Relaxed point defects in NaAlSe2 (I-42d)

Each is one defect in a periodic cell, named by the atoms that it adds and removes. Nearby atoms may have rearranged, and its site needn't be the most stable one. Unless it was free, the lattice is the bulk crystal's, which may come from another functional.

One Na vacancy (Al12Na11Se24, charge -1), relaxed in r2SCAN:
47
Lattice="3.2993 -9.8978 -4.8075 9.8978 -3.2993 4.8075 -3.2993 -9.8978 4.8075" pbc="T T T"
Na 3.413 -12.992 -2.941
Se 1.808 -15.199 -1.284
Se 1.674 -8.609 -1.256
Se 4.925 -11.156 -1.219
Al 3.373 -16.527 -0.019
Na 0.076 -13.183 -0.031
Na 6.55 -13.201 -0.01
Al 3.294 -9.874 -0.03
Al 3.276 -3.391 -0.023
Se 2.133 -18.335 0.93
Se 11.089 -14.718 1.051
Se 4.621 -8.262 1.144
Se 8.643 -11.49 1.156
Se 2.081 -5.074 1.179
Se 4.536 -14.874 1.275
Se 2.017 -11.445 1.253
Na -0.101 -16.752 1.776
Al 3.3 -19.895 2.317
Na 6.637 -16.471 2.423
Al 3.231 -13.18 2.376
Al 9.899 -13.141 2.372
Al 3.348 -6.672 2.382
Na 6.576 -9.907 2.476
Al 9.86 -6.521 2.491
Na -0.222 -9.823 2.808
Na 6.865 -3.379 3.035
Se 1.491 -14.481 3.373
Se 4.948 -18.569 3.476
Se 8.253 -14.386 3.601
Se 4.891 -11.958 3.613
Se 4.898 -5.39 3.641
Se 1.765 -7.89 3.659
Se 8.218 -7.826 3.655
Se 8.425 -20.934 3.864
Se -1.795 -11.956 3.883
Na 3.272 -16.422 4.612
Na 9.907 -9.914 4.739
Al 6.6 -19.703 4.785
Al 6.567 -13.183 4.817
Al 6.561 -6.586 4.854
Na 3.268 -9.979 5.026
Se 7.781 -18.02 6.012
Se 5.314 -14.829 6.01
Se 7.834 -11.525 5.984
Se 1.288 -11.778 6.135
Se 5.376 -8.261 6.078
Al 6.674 -9.875 7.28

Se in place of one Al atom (Al11Na12Se25, charge +1), loosely relaxed in r2SCAN:
48
Lattice="3.2993 -9.8978 -4.8075 9.8978 -3.2993 4.8075 -3.2993 -9.8978 4.8075" pbc="T T T"
Na 3.247 -13.22 -2.549
Se 4.993 -11.208 -1.263
Se 1.604 -8.551 -1.322
Se 1.712 -15.294 -1.236
Al 3.35 -16.536 -0.024
Se 3.279 -9.879 0.033
Al 3.268 -3.322 0.031
Na -0.041 -6.582 0.142
Na 6.637 -13.248 0.162
Se 2.084 -18.229 1.099
Se 11.129 -14.8 1.202
Se 1.871 -11.727 1.204
Se 8.634 -11.46 1.249
Se 4.713 -8.067 1.164
Se 2.041 -4.971 1.235
Se 4.53 -14.901 1.261
Na 0.088 -16.463 2.183
Na 6.623 -16.521 2.349
Al 3.346 -19.778 2.376
Al 3.267 -13.247 2.429
Al 9.825 -13.195 2.36
Al 3.32 -6.563 2.432
Al 9.927 -6.595 2.427
Na -0.042 -9.891 2.495
Na 6.646 -3.341 2.462
Na 6.591 -9.854 2.595
Se 8.237 -21.014 3.609
Se 4.97 -18.531 3.566
Se 1.588 -14.45 3.6
Se 8.183 -14.415 3.551
Se 4.872 -11.941 3.617
Se 1.734 -7.884 3.62
Se 4.971 -5.349 3.637
Se -1.658 -11.946 3.665
Se 8.306 -7.821 3.679
Na 9.794 -16.586 4.513
Na 3.423 -16.374 4.604
Al 6.602 -19.758 4.812
Al 6.545 -13.198 4.798
Al 6.621 -6.594 4.822
Na 3.276 -9.934 5.029
Se 7.856 -18.127 6.007
Se 5.365 -14.861 6.029
Se 7.82 -11.59 6.011
Se 5.396 -8.252 6.021
Se 1.226 -11.662 6.142
Al 6.619 -9.918 7.216
Na 6.563 -13.2 9.508

Al in place of one Se atom (Al13Na12Se23, charge -1), relaxed in r2SCAN:
48
Lattice="3.2993 -9.8978 -4.8075 9.8978 -3.2993 4.8075 -3.2993 -9.8978 4.8075" pbc="T T T"
Na 3.427 -13.024 -2.61
Se 1.654 -14.935 -1.401
Se 1.691 -8.715 -1.284
Se 4.903 -11.07 -1.105
Na 6.738 -13.037 -0.397
Al 3.21 -9.957 0.085
Al 3.402 -3.541 0.148
Al 3.021 -16.103 0.244
Al 2.293 -18.506 0.391
Na 6.738 -6.745 0.421
Se 11.14 -14.786 0.995
Se 4.567 -14.445 1.063
Se 8.668 -11.514 1.162
Se 1.978 -5.153 1.217
Se 4.421 -8.343 1.346
Se 1.921 -11.509 1.364
Na 6.432 -16.476 1.872
Na 0.334 -16.699 2.238
Al 9.902 -13.205 2.314
Al 3.27 -19.777 2.356
Al 3.281 -13.118 2.526
Na 6.489 -10.027 2.55
Na -0.042 -9.729 2.462
Al 3.142 -6.747 2.561
Na 6.716 -3.43 2.594
Se 8.172 -7.806 3.406
Se 8.305 -20.961 3.533
Se 8.189 -14.437 3.46
Se 5.043 -18.512 3.55
Se 4.871 -5.441 3.604
Se 1.798 -14.595 3.72
Se -1.463 -12.155 3.668
Se 4.81 -11.903 3.891
Se 1.583 -7.785 4.067
Na 9.964 -9.842 4.336
Al 6.643 -19.763 4.773
Na 9.797 -16.454 4.84
Al 6.665 -13.13 4.777
Al 6.579 -6.623 4.757
Na 3.102 -9.994 5.365
Se 7.952 -11.413 5.828
Se 5.387 -8.301 5.906
Se 5.585 -14.79 6.142
Se 7.957 -18.315 6.159
Se 1.206 -11.914 6.427
Al 6.754 -16.577 7.243
Al 6.719 -9.829 7.183
Na 6.51 -13.415 8.88
